Relaxed crystal structures

Cu2ZnSiSe2S2 (P1), relaxed in r2SCAN+rVV10:
{"group": "P1", "cell": {"a": 5.389, "b": 5.388, "c": 6.502, "alpha": 113.94, "beta": 114.52, "gamma": 90}, "sites": [["Cu", "1a", 0.022, 0, 0], ["Cu", "1a", 0.2468, 0.7173, 0.4998], ["Zn", "1a", 0.7474, 0.2644, 0.5004], ["Si", "1a", 0.4847, 0.4984, 0.0004], ["S", "1a", 0.3741, 0.3824, 0.2373], ["S", "1a", 0.1419, 0.6195, 0.7643], ["Se", "1a", 0.8643, 0.8566, 0.2442], ["Se", "1a", 0.6087, 0.1287, 0.7557]]}

Cu2CdSiSe4 (I-42m), relaxed in r2SCAN+rVV10:
{"group": "I-42m", "cell": {"a": 5.711, "c": 10.827}, "sites": [["Cd", "2a", 0, 0, 0], ["Si", "2b", 0, 0, 0.5], ["Cu", "4d", 0, 0.5, 0.25], ["Se", "8i", 0.2767, 0.2767, 0.1317]]}
